Relaxed crystal structures

CuGaO3 (R-3m), relaxed in r2SCAN:
{"group": "R-3m", "cell": {"a": 3.152, "c": 35.296}, "sites": [["Cu", "3a", 0, 0, 0], ["Cu", "3b", 0, 0, 0.5], ["Ga", "6c", 0, 0, 0.25], ["O", "6c", 0, 0, 0.0835], ["O", "6c", 0, 0, 0.1934], ["O", "6c", 0, 0, 0.3066]]}

CuGaO3 (C2/m), relaxed in r2SCAN:
{"group": "C2/m", "cell": {"a": 12.038, "b": 3.035, "c": 5.816, "beta": 103.58}, "sites": [["Ga", "4i", 0.0927, 0, 0.8049], ["Cu", "4i", 0.3397, 0, 0.6743], ["O", "4i", 0.1742, 0, 0.1157], ["O", "4i", 0.4943, 0, 0.2474], ["O", "4i", 0.8286, 0, 0.4383]]}

CuGaO3 (Immm), relaxed in r2SCAN:
{"group": "Immm", "cell": {"a": 7.712, "b": 9.481, "c": 2.923}, "sites": [["Cu", "4e", 0.1803, 0, 0], ["Ga", "4g", 0, 0.3227, 0], ["O", "4g", 0, 0.125, 0], ["O", "8n", 0.3402, 0.1379, 0]]}

CuGaO3 (R3c), relaxed in r2SCAN:
{"group": "R3c", "cell": {"a": 4.961, "c": 13.418}, "sites": [["Ga", "6a", 0, 0, 0.356], ["Cu", "6a", 0, 0, 0.1525], ["O", "18b", 0.3014, -0.0024, 0.2501]]}

CuGaO3 (Pna21), relaxed in r2SCAN:
{"group": "Pna2_1", "cell": {"a": 5.081, "b": 8.578, "c": 9.154}, "sites": [["Ga", "4a", 0.1818, 0.1508, 0], ["Ga", "4a", 0.8274, 0.1578, 0.3128], ["Cu", "4a", 0.1697, 0.1641, 0.5912], ["Cu", "4a", 0.6651, 0.0176, 0.8131], ["O", "4a", 0.9894, 0.3235, 0.4359], ["O", "4a", 0.5201, 0.4842, 0.4446], ["O", "4a", 0.6634, 0.9932, 0.2117], ["O", "4a", 0.1684, 0.1617, 0.2048], ["O", "4a", 0.8355, 0.1683, 0.6906], ["O", "4a", 0.5247, 0.1648, 0.9498]]}

CuGaO3 (C2/m), relaxed in r2SCAN:
{"group": "C2/m", "cell": {"a": 12.591, "b": 5.58, "c": 6.134, "beta": 95.58}, "sites": [["Ga", "2a", 0, 0, 0], ["Ga", "2c", 0, 0, 0.5], ["Ga", "4i", 0.065, 0.5, 0.2573], ["Cu", "4e", 0.25, 0.25, 0], ["Cu", "4f", 0.25, 0.25, 0.5], ["O", "8j", -0.0025, 0.2191, 0.2481], ["O", "4i", 0.1647, 0, 0.0699], ["O", "4i", 0.1631, 0, 0.5618], ["O", "4i", 0.1587, 0.5, 0.0369], ["O", "4i", 0.1566, 0.5, 0.5196]]}

CuGaO3 (Ibca), relaxed in r2SCAN:
{"group": "Ibca", "cell": {"a": 9.225, "b": 9.273, "c": 9.211}, "sites": [["Cu", "8b", 0.25, 0.25, 0.25], ["Cu", "8c", 0.4615, 0, 0.25], ["Ga", "8d", 0.25, 0.4624, 0], ["Ga", "8e", 0, 0.25, 0.4611], ["O", "16f", 0.3884, 0.1587, 0.3867], ["O", "16f", 0.3854, 0.3881, 0.1578], ["O", "16f", 0.1582, 0.3852, 0.3895]]}

CuGaO3 (Ibca), relaxed in r2SCAN:
{"group": "Ibca", "cell": {"a": 9.331, "b": 9.366, "c": 9.116}, "sites": [["Ga", "8b", 0.25, 0.25, 0.25], ["Ga", "8c", 0.4581, 0, 0.25], ["Cu", "8d", 0.25, 0.4687, 0], ["Cu", "8e", 0, 0.25, 0.4653], ["O", "16f", 0.3811, 0.1559, 0.3969], ["O", "16f", 0.4037, 0.3675, 0.1735], ["O", "16f", 0.1726, 0.3977, 0.3807]]}

CuGaO3 (P21/c), relaxed in r2SCAN:
{"group": "P2_1/c", "cell": {"a": 29.062, "b": 4.957, "c": 5.31, "beta": 95.49}, "sites": [["Cu", "4e", 0.0377, 0, 0.6945], ["Cu", "4e", 0.0861, -0.0002, 0.2998], ["Cu", "4e", 0.1615, 0.4994, 0.189], ["Cu", "4e", 0.2102, 0.5015, 0.7946], ["Ga", "4e", 0.2843, -0.0025, 0.7034], ["Ga", "4e", 0.3373, 0.0015, 0.2845], ["Ga", "4e", 0.4102, 0.5002, 0.2073], ["Ga", "4e", 0.4637, 0.5004, 0.7887], ["O", "4e", 0.0619, 0.3045, 0.4971], ["O", "4e", 0.0997, 0.8477, 0.6486], ["O", "4e", 0.0241, 0.8469, 0.3462], ["O", "4e", 0.1856, 0.8047, -0.0076], ["O", "4e", 0.2235, 0.3444, 0.1399], ["O", "4e", 0.1478, 0.3484, 0.8388], ["O", "4e", 0.3107, 0.3039, 0.4937], ["O", "4e", 0.3493, 0.8476, 0.6472], ["O", "4e", 0.273, 0.848, 0.345], ["O", "4e", 0.437, 0.8037, -0.0021], ["O", "4e", 0.4753, 0.3481, 0.1506], ["O", "4e", 0.3986, 0.3481, 0.8454]]}

CuGaO3 (P21/m), relaxed in r2SCAN:
{"group": "P2_1/m", "cell": {"a": 4.842, "b": 5.74, "c": 4.141, "beta": 97.93}, "sites": [["Cu", "2a", 0, 0, 0], ["Ga", "2e", 0.4387, 0.25, 0.5758], ["O", "2e", 0.1051, 0.25, 0.7729], ["O", "4f", 0.3313, 0.005, 0.2623]]}

CuGaO3 (C2/c), relaxed in r2SCAN:
{"group": "C2/c", "cell": {"a": 9.27, "b": 9.415, "c": 10.201, "beta": 102.11}, "sites": [["Cu", "8f", 0.126, 0.1228, 0.4852], ["Cu", "8f", 0.1251, 0.3727, 0.0176], ["Ga", "4e", 0, 0.2987, 0.25], ["Ga", "4e", 0, 0.8131, 0.25], ["Ga", "8f", 0.246, 0.0597, 0.2098], ["O", "8f", 0.0455, 0.2165, 0.0764], ["O", "8f", 0.0802, 0.0654, 0.6443], ["O", "8f", 0.109, 0.4489, 0.1776], ["O", "8f", 0.1444, 0.2922, 0.8573], ["O", "8f", 0.1725, 0.1797, 0.3295], ["O", "8f", 0.204, 0.4723, 0.4545]]}
